Relaxed crystal structures

Hf5VSb2 (I4/mcm), relaxed in r2SCAN:
{"group": "I4/mcm", "cell": {"a": 11, "c": 5.558}, "sites": [["Hf", "4b", 0, 0.5, 0.25], ["Hf", "16k", 0.0737, 0.2052, 0], ["V", "4a", 0, 0, 0.25], ["Sb", "8h", 0.1625, 0.6625, 0]]}

Zr5ZnSb2 (I4/mcm), relaxed in r2SCAN:
{"group": "I4/mcm", "cell": {"a": 11.105, "c": 5.547}, "sites": [["Zr", "4b", 0, 0.5, 0.25], ["Zr", "16k", 0.0764, 0.2142, 0], ["Zn", "4a", 0, 0, 0.25], ["Sb", "8h", 0.1633, 0.6633, 0]]}
